Relaxed structures: P4/mmm TaRu(110) on P-31c Ti3O(0001)

6 cells of TaRu(110) on 4 of Ti3O(0001), with [1-10] along [1-100]; the film is strained by +3.2% and +1.2% in the plane and −3.0% along its normal. The learned potential PET-MAD placed the film on the substrate, for up to three pairs of terminations. DFT then relaxed up to 6 Å on each side of the interface, with the rest of the substrate held and the rest of the film rigid, and the same atoms of each slab alone.

The interface (24 O, 36 Ru, 36 Ta and 72 Ti atoms), relaxed in r2SCAN+rVV10:
168
Lattice="0 8.8802 0 -10.2539 0 0 0 0 38.4" pbc="T T F"
O -7.697 1.48 6.509
O -2.57 1.48 6.509
O -7.695 4.439 6.51
O -2.568 4.439 6.51
O -5.133 5.92 6.509
O -0.006 5.92 6.509
O -5.132 8.879 6.51
O -0.005 8.879 6.51
Ti -6.805 0.066 7.456
Ti -1.678 0.066 7.456
Ti -9.366 1.416 7.457
Ti -4.239 1.416 7.457
Ti -6.912 2.962 7.455
Ti -1.785 2.962 7.455
Ti -9.368 4.506 7.456
Ti -4.242 4.506 7.456
Ti -6.802 5.856 7.457
Ti -1.675 5.856 7.457
Ti -9.476 7.402 7.455
Ti -4.348 7.402 7.455
Ti -5.958 1.481 9.721
Ti -0.831 1.481 9.721
Ti -8.557 2.976 9.718
Ti -3.431 2.976 9.718
Ti -5.992 4.416 9.718
Ti -0.865 4.416 9.718
Ti -8.521 5.921 9.721
Ti -3.394 5.921 9.721
Ti -5.994 7.416 9.718
Ti -0.867 7.416 9.718
Ti -8.556 8.856 9.718
Ti -3.429 8.856 9.718
O -7.692 4.439 10.95
O -2.565 4.439 10.95
O -5.129 8.879 10.95
O -0.002 8.879 10.95
O -5.127 2.959 10.957
O 0 2.959 10.957
O -7.69 7.399 10.957
O -2.563 7.399 10.957
Ti -9.427 1.482 12.21
Ti -4.3 1.482 12.21
Ti -6.82 2.983 12.21
Ti -1.693 2.983 12.21
Ti -9.387 4.415 12.21
Ti -4.261 4.415 12.21
Ti -6.864 5.923 12.21
Ti -1.737 5.923 12.21
Ti -9.383 7.423 12.21
Ti -4.256 7.423 12.21
Ti -6.824 8.855 12.21
Ti -1.697 8.855 12.21
Ti -8.569 0.042 14.421
Ti -3.441 0.036 14.432
Ti -0.884 1.447 14.433
Ti -6.009 1.479 14.436
Ti -8.545 2.957 14.433
Ti -3.371 2.958 14.426
Ti -6.003 4.441 14.438
Ti -0.881 4.477 14.433
Ti -8.568 5.88 14.42
Ti -3.443 5.887 14.433
Ti -5.96 7.397 14.435
Ti -0.844 7.4 14.402
O -0.014 5.973 15.649
O -5.129 0.041 15.667
O -7.709 1.52 15.685
O -2.556 1.49 15.689
O -7.708 4.399 15.686
O -2.554 4.432 15.691
O -5.126 5.882 15.666
O -0.016 8.827 15.651
Ti -1.7 0.002 16.931
Ti -6.816 0.071 16.892
Ti -9.466 1.402 16.879
Ti -4.233 1.496 16.93
Ti -1.639 2.959 16.949
Ti -4.23 4.431 16.931
Ti -9.464 4.518 16.877
Ti -6.813 5.85 16.889
Ti -1.696 5.916 16.935
Ti -9.288 7.4 16.872
Ti -4.349 7.403 16.892
Ti -7.047 2.96 17.11
Ti -9.366 2.965 19.006
Ti -0.429 7.402 19.041
Ti -8.44 0.348 19.143
Ti -8.441 5.584 19.141
Ti -6.24 7.4 19.123
Ti -5.834 1.451 19.222
Ti -3.359 2.964 19.194
Ti -5.837 4.472 19.221
Ti -3.513 6.044 19.183
Ti -3.508 8.766 19.18
Ti -1.079 1.093 19.528
Ti -1.083 4.837 19.537
Ta -7.908 2.966 21.23
Ta -1.646 7.407 21.322
Ru -9.693 0.807 21.37
Ru -9.693 5.123 21.37
Ta -8.255 7.405 21.355
Ru -6.55 0.698 21.533
Ru -3.403 0.777 21.537
Ta -1.47 2.964 21.538
Ru -6.549 5.233 21.532
Ru -3.401 5.156 21.539
Ta -4.859 2.966 21.552
Ta -4.826 7.408 21.564
Ta -1.345 0.81 23.292
Ta -1.344 5.122 23.292
Ta -8.239 0.749 23.502
Ru -9.672 2.966 23.476
Ta -8.239 5.184 23.502
Ru -9.935 7.406 23.485
Ru -6.552 2.966 23.608
Ru -3.317 2.966 23.63
Ru -6.771 7.406 23.625
Ru -2.931 7.406 23.57
Ta -4.848 0.657 23.799
Ta -4.85 5.276 23.798
Ta -1.374 2.966 25.444
Ru -2.846 0.739 25.643
Ru -9.946 0.75 25.63
Ru -9.945 5.182 25.63
Ru -2.846 5.194 25.642
Ta -1.353 7.406 25.589
Ru -6.755 0.749 25.67
Ta -8.266 2.966 25.678
Ta -4.824 2.966 25.742
Ru -6.755 5.184 25.67
Ta -8.306 7.406 25.695
Ta -4.795 7.406 25.653
Ta -8.239 0.746 27.774
Ta -4.821 0.746 27.774
Ta -1.403 0.746 27.774
Ru -9.948 2.966 27.752
Ru -6.531 2.966 27.752
Ru -3.113 2.966 27.752
Ta -8.239 5.186 27.774
Ta -4.821 5.186 27.774
Ta -1.403 5.186 27.774
Ru -9.948 7.406 27.752
Ru -6.531 7.406 27.752
Ru -3.113 7.406 27.752
Ru -9.954 0.745 29.824
Ru -6.536 0.745 29.824
Ru -3.118 0.745 29.824
Ru -9.954 5.185 29.824
Ru -6.536 5.185 29.824
Ru -3.118 5.185 29.824
Ta -8.239 2.965 29.936
Ta -4.821 2.965 29.936
Ta -1.403 2.965 29.936
Ta -8.239 7.405 29.936
Ta -4.821 7.405 29.936
Ta -1.403 7.405 29.936
Ru -9.938 2.965 31.856
Ru -6.52 2.965 31.856
Ru -3.102 2.965 31.856
Ru -9.938 7.405 31.856
Ru -6.52 7.405 31.856
Ru -3.102 7.405 31.856
Ta -8.233 0.749 31.992
Ta -4.815 0.749 31.992
Ta -1.397 0.749 31.992
Ta -8.233 5.189 31.992
Ta -4.815 5.189 31.992
Ta -1.397 5.189 31.992

The strained slab of P4/mmm TaRu(110) alone (36 Ru and 36 Ta atoms), relaxed in r2SCAN+rVV10:
72
Lattice="0 8.8802 0 -10.2539 0 0 0 0 24" pbc="T T F"
Ta -8.292 2.975 6.631
Ta -1.429 2.975 6.632
Ta -8.299 7.415 6.632
Ta -1.444 7.415 6.633
Ru -9.996 0.756 6.829
Ru -9.996 5.194 6.829
Ru -3.038 0.749 6.918
Ru -6.702 0.758 6.918
Ru -6.702 5.192 6.918
Ru -3.038 5.202 6.918
Ta -4.875 2.975 7.215
Ta -4.865 7.415 7.213
Ta -8.344 0.756 8.797
Ta -1.395 0.755 8.795
Ru -9.995 2.975 8.85
Ta -8.344 5.194 8.797
Ta -1.395 5.195 8.795
Ru -6.908 2.975 8.911
Ru -2.826 2.975 8.904
Ru -9.996 7.415 8.851
Ru -6.908 7.415 8.906
Ru -2.826 7.415 8.907
Ta -4.868 0.755 9.016
Ta -4.868 5.195 9.016
Ta -4.868 2.975 10.817
Ta -4.87 7.415 10.813
Ru -9.998 0.755 10.99
Ru -6.821 0.755 10.993
Ru -2.918 0.755 10.992
Ru -9.998 5.195 10.99
Ru -6.821 5.195 10.993
Ru -2.918 5.195 10.992
Ta -8.336 2.975 11.056
Ta -1.406 2.975 11.051
Ta -8.335 7.415 11.053
Ta -1.406 7.415 11.052
Ta -8.287 0.755 13.114
Ta -4.869 0.755 13.114
Ta -1.451 0.755 13.114
Ru -9.997 2.975 13.093
Ru -6.579 2.975 13.093
Ru -3.161 2.975 13.093
Ta -8.287 5.195 13.114
Ta -4.869 5.195 13.114
Ta -1.451 5.195 13.114
Ru -9.997 7.415 13.093
Ru -6.579 7.415 13.093
Ru -3.161 7.415 13.093
Ru -10.002 0.754 15.165
Ru -6.584 0.754 15.165
Ru -3.166 0.754 15.165
Ru -10.002 5.194 15.165
Ru -6.584 5.194 15.165
Ru -3.166 5.194 15.165
Ta -8.287 2.975 15.277
Ta -4.869 2.975 15.277
Ta -1.451 2.975 15.277
Ta -8.287 7.415 15.277
Ta -4.869 7.415 15.277
Ta -1.451 7.415 15.277
Ru -9.986 2.974 17.197
Ru -6.568 2.974 17.197
Ru -3.15 2.974 17.197
Ru -9.986 7.414 17.197
Ru -6.568 7.414 17.197
Ru -3.15 7.414 17.197
Ta -8.281 0.758 17.333
Ta -4.863 0.758 17.333
Ta -1.445 0.758 17.333
Ta -8.281 5.198 17.333
Ta -4.863 5.198 17.333
Ta -1.445 5.198 17.333

The interface (24 O, 36 Ru, 36 Ta and 72 Ti atoms), relaxed in r2SCAN+rVV10:
168
Lattice="0 8.8802 0 -10.2539 0 0 0 0 40.32" pbc="T T F"
O -5.131 0.002 7.328
O -0.004 0.002 7.328
O -7.695 4.442 7.328
O -2.568 4.442 7.328
Ti -6.777 0 8.331
Ti -1.651 0 8.331
Ti -9.431 1.426 8.337
Ti -4.304 1.426 8.337
Ti -6.874 3.015 8.334
Ti -1.747 3.015 8.334
Ti -9.341 4.44 8.331
Ti -4.214 4.44 8.331
Ti -6.868 5.866 8.337
Ti -1.741 5.866 8.337
Ti -9.437 7.455 8.334
Ti -4.31 7.455 8.334
Ti -5.959 1.477 10.542
Ti -0.832 1.477 10.542
Ti -8.556 2.977 10.54
Ti -3.429 2.977 10.54
Ti -5.996 4.414 10.542
Ti -0.869 4.414 10.542
Ti -8.522 5.917 10.542
Ti -3.395 5.917 10.542
Ti -5.993 7.417 10.54
Ti -0.866 7.417 10.54
Ti -8.559 8.854 10.542
Ti -3.432 8.854 10.542
O -5.13 -0.001 11.773
O -0.003 -0.001 11.773
O -5.127 2.958 11.782
O 0.001 2.958 11.782
O -7.693 4.439 11.773
O -2.566 4.439 11.773
O -7.69 7.399 11.782
O -2.563 7.399 11.782
Ti -9.427 1.482 13.034
Ti -4.3 1.482 13.034
Ti -6.82 2.983 13.034
Ti -1.693 2.983 13.034
Ti -9.387 4.415 13.034
Ti -4.261 4.415 13.034
Ti -6.864 5.923 13.034
Ti -1.737 5.923 13.034
Ti -9.383 7.423 13.034
Ti -4.256 7.423 13.034
Ti -6.824 8.855 13.034
Ti -1.697 8.855 13.034
Ti -8.557 0.025 15.252
Ti -3.43 0.025 15.252
Ti -5.997 1.457 15.252
Ti -0.871 1.457 15.252
Ti -8.517 2.958 15.252
Ti -3.39 2.958 15.252
Ti -5.993 4.465 15.252
Ti -0.866 4.465 15.252
Ti -8.561 5.897 15.252
Ti -3.434 5.897 15.252
Ti -5.954 7.398 15.252
Ti -0.827 7.398 15.252
O -0.002 0.005 16.496
O -7.67 1.48 16.491
O -2.561 1.485 16.494
O -7.702 4.442 16.493
O -2.571 4.432 16.516
O -5.11 5.909 16.502
O -0.004 5.921 16.5
O -5.136 8.864 16.486
Ti -1.693 0.024 17.747
Ti -9.337 1.437 17.743
Ti -4.269 1.425 17.737
Ti -9.424 4.447 17.741
Ti -9.433 7.416 17.747
Ti -4.265 7.386 17.737
Ti -6.848 8.852 17.728
Ti -6.861 2.979 17.755
Ti -1.725 2.952 17.754
Ti -4.258 4.465 17.826
Ti -6.777 5.828 17.775
Ti -1.697 5.893 17.778
Ti -3.395 0.011 19.92
Ti -0.716 1.443 19.914
Ti -6.121 1.456 19.917
Ti -8.569 3.103 19.946
Ti -8.504 5.877 19.873
Ti -5.962 7.383 19.917
Ti -3.414 2.828 19.993
Ti -3.461 5.935 20.047
Ti -0.845 7.415 19.998
Ti -8.534 8.826 20.04
Ti -0.969 4.383 20.078
Ti -5.897 4.432 20.391
O -5.113 2.751 20.89
O -7.604 7.407 20.998
O -2.654 7.481 21.033
O -0.005 2.894 21.177
Ta -8.685 1.871 22.325
Ta -1.767 2.098 22.376
Ru -7.342 4.35 22.426
Ta -8.853 6.693 22.404
Ru -6.59 8.833 22.402
Ru -3.127 4.336 22.538
Ta -1.738 6.458 22.509
Ru -0.045 4.427 22.611
Ru -0.237 8.72 22.573
Ru -3.325 8.875 22.628
Ta -5.206 6.302 22.699
Ta -5.138 2.176 22.77
Ru -7.184 2.096 24.548
Ta -5.251 4.312 24.491
Ta -5.191 8.702 24.529
Ta -8.616 8.761 24.456
Ru -3.229 2.105 24.649
Ru -0.075 2.113 24.632
Ta -8.648 4.298 24.566
Ru -7.194 6.534 24.551
Ru -3.259 6.531 24.636
Ru -0.076 6.537 24.692
Ta -1.734 4.298 24.754
Ta -1.77 8.747 24.767
Ta -5.204 2.131 26.43
Ta -5.225 6.467 26.462
Ta -8.6 2.064 26.727
Ru -10.15 4.312 26.739
Ru -6.967 4.301 26.713
Ta -8.596 6.55 26.732
Ru -6.92 8.748 26.697
Ru -3.678 8.745 26.746
Ru -10.124 8.764 26.707
Ta -1.752 2.062 26.822
Ru -3.572 4.308 26.757
Ta -1.773 6.539 26.825
Ru -6.908 2.085 28.808
Ru -3.49 2.085 28.808
Ru -0.072 2.085 28.808
Ta -8.616 4.305 28.83
Ta -5.198 4.305 28.83
Ta -1.78 4.305 28.83
Ru -6.908 6.525 28.808
Ru -3.49 6.525 28.808
Ru -0.072 6.525 28.808
Ta -8.616 8.745 28.83
Ta -5.198 8.745 28.83
Ta -1.78 8.745 28.83
Ru -6.913 4.304 30.88
Ru -3.495 4.304 30.88
Ru -0.077 4.304 30.88
Ru -6.913 8.744 30.88
Ru -3.495 8.744 30.88
Ru -0.077 8.744 30.88
Ta -8.616 2.084 30.992
Ta -5.198 2.084 30.992
Ta -1.78 2.084 30.992
Ta -8.616 6.524 30.992
Ta -5.198 6.524 30.992
Ta -1.78 6.524 30.992
Ru -6.897 2.084 32.912
Ru -3.479 2.084 32.912
Ru -0.061 2.084 32.912
Ru -6.897 6.524 32.912
Ru -3.479 6.524 32.912
Ru -0.061 6.524 32.912
Ta -8.61 4.308 33.048
Ta -5.192 4.308 33.048
Ta -1.774 4.308 33.048
Ta -8.61 8.748 33.048
Ta -5.192 8.748 33.048
Ta -1.774 8.748 33.048
